Relaxed structures: Fm-3m Co2FeAl(100) on P4/nmm SmSF(001)

1 cell of Co2FeAl(100) on 1 of SmSF(001), with [01-1] along [100]; the film is strained by −3.1% and −3.1% in the plane and +3.4% along its normal. The learned potential PET-MAD placed the film on the substrate, for up to three pairs of terminations. DFT then relaxed up to 6 Å on each side of the interface, with the rest of the substrate held and the rest of the film rigid, and the same atoms of each slab alone.

The interface (5 Al, 10 Co, 6 F, 5 Fe, 6 S and 6 Sm atoms), relaxed in r2SCAN+rVV10:
38
Lattice="3.8662 0 0 0 3.8662 0 0 0 46.08" pbc="T T F"
S 1.939 0.001 6.59
Sm 0.008 1.929 7.519
F 0.007 0 9.025
F 1.937 1.933 9.025
Sm 1.931 0 10.548
S 0 1.933 11.352
S 1.933 0 13.371
Sm 0 1.933 14.229
F 0 0 15.788
F 1.933 1.933 15.788
Sm 1.933 0 17.348
S 0 1.933 18.206
S 1.933 0 20.225
Sm 0.001 1.934 21.075
F 0.002 0.001 22.635
F 1.935 1.934 22.635
Sm 1.936 0.002 24.168
S 0.004 1.935 25.256
Co 0.004 0.002 26.433
Co 1.937 1.935 26.433
Al 1.937 0.003 27.912
Fe 0.004 1.936 27.972
Co 0.005 0.003 29.381
Co 1.938 1.936 29.381
Fe 1.938 0.003 30.871
Al 0.005 1.936 30.867
Co 0.005 0.003 32.321
Co 1.938 1.936 32.321
Al 1.938 0.003 33.78
Fe 0.005 1.936 33.78
Co 0.005 0.003 35.239
Co 1.938 1.936 35.239
Fe 1.938 0.003 36.699
Al 0.005 1.936 36.699
Co 0.005 0.003 38.158
Co 1.938 1.936 38.158
Al 1.938 0.003 39.617
Fe 0.005 1.936 39.617

The strained slab of Fm-3m Co2FeAl(100) alone (5 Al, 10 Co and 5 Fe atoms), relaxed in r2SCAN+rVV10:
20
Lattice="3.8662 0 0 0 3.8662 0 0 0 26.88" pbc="T T F"
Co 0.01 0.006 6.751
Co 1.943 1.939 6.751
Al 1.943 0.006 8.299
Fe 0.01 1.939 8.358
Co 0.01 0.006 9.784
Co 1.943 1.939 9.784
Fe 1.943 0.006 11.257
Al 0.01 1.939 11.273
Co 0.01 0.006 12.71
Co 1.943 1.939 12.71
Al 1.943 0.006 14.17
Fe 0.01 1.939 14.17
Co 0.01 0.006 15.629
Co 1.943 1.939 15.629
Fe 1.943 0.006 17.088
Al 0.01 1.939 17.088
Co 0.01 0.006 18.548
Co 1.943 1.939 18.548
Al 1.943 0.006 20.007
Fe 0.01 1.939 20.007

The interface (5 Al, 10 Co, 6 F, 5 Fe, 6 S and 6 Sm atoms), relaxed in r2SCAN+rVV10:
38
Lattice="3.8662 0 0 0 3.8662 0 0 0 48" pbc="T T F"
S 1.939 0.001 7.111
Sm 0.008 1.929 8.041
F 0.007 0 9.546
F 1.937 1.933 9.546
Sm 1.931 0 11.069
S 0 1.933 11.873
S 1.933 0 13.892
Sm 0 1.933 14.75
F 0 0 16.31
F 1.933 1.933 16.31
Sm 1.933 0 17.869
S 0 1.933 18.727
S 1.933 0 20.746
Sm 3.865 1.932 21.601
F 1.927 1.931 23.16
F 3.863 3.863 23.16
Sm 1.928 3.863 24.699
S 3.855 1.927 25.606
Fe 3.774 1.903 28.007
Al 1.849 3.838 28.089
Co 1.845 1.905 29.501
Co 3.781 3.837 29.501
Al 3.778 1.904 30.986
Fe 1.845 3.837 31.002
Co 1.844 1.904 32.444
Co 3.778 3.837 32.444
Fe 3.777 1.903 33.905
Al 1.844 3.837 33.905
Co 1.844 1.903 35.364
Co 3.777 3.837 35.364
Al 3.777 1.903 36.823
Fe 1.844 3.837 36.823
Co 1.844 1.903 38.283
Co 3.777 3.837 38.283
Fe 3.777 1.903 39.742
Al 1.844 3.837 39.742
Co 1.844 1.903 41.201
Co 3.777 3.837 41.201

The strained slab of Fm-3m Co2FeAl(100) alone (5 Al, 10 Co and 5 Fe atoms), relaxed in r2SCAN+rVV10:
20
Lattice="3.8662 0 0 0 3.8662 0 0 0 26.88" pbc="T T F"
Al 1.82 3.845 6.813
Fe 3.753 1.913 6.927
Co 1.82 1.911 8.281
Co 3.754 3.846 8.281
Al 3.754 1.913 9.809
Fe 1.821 3.845 9.803
Co 1.82 1.912 11.25
Co 3.754 3.846 11.25
Fe 3.754 1.913 12.71
Al 1.821 3.846 12.71
Co 1.821 1.913 14.17
Co 3.754 3.846 14.17
Al 3.754 1.913 15.629
Fe 1.821 3.846 15.629
Co 1.821 1.913 17.088
Co 3.754 3.846 17.088
Fe 3.754 1.913 18.548
Al 1.821 3.846 18.548
Co 1.821 1.913 20.007
Co 3.754 3.846 20.007
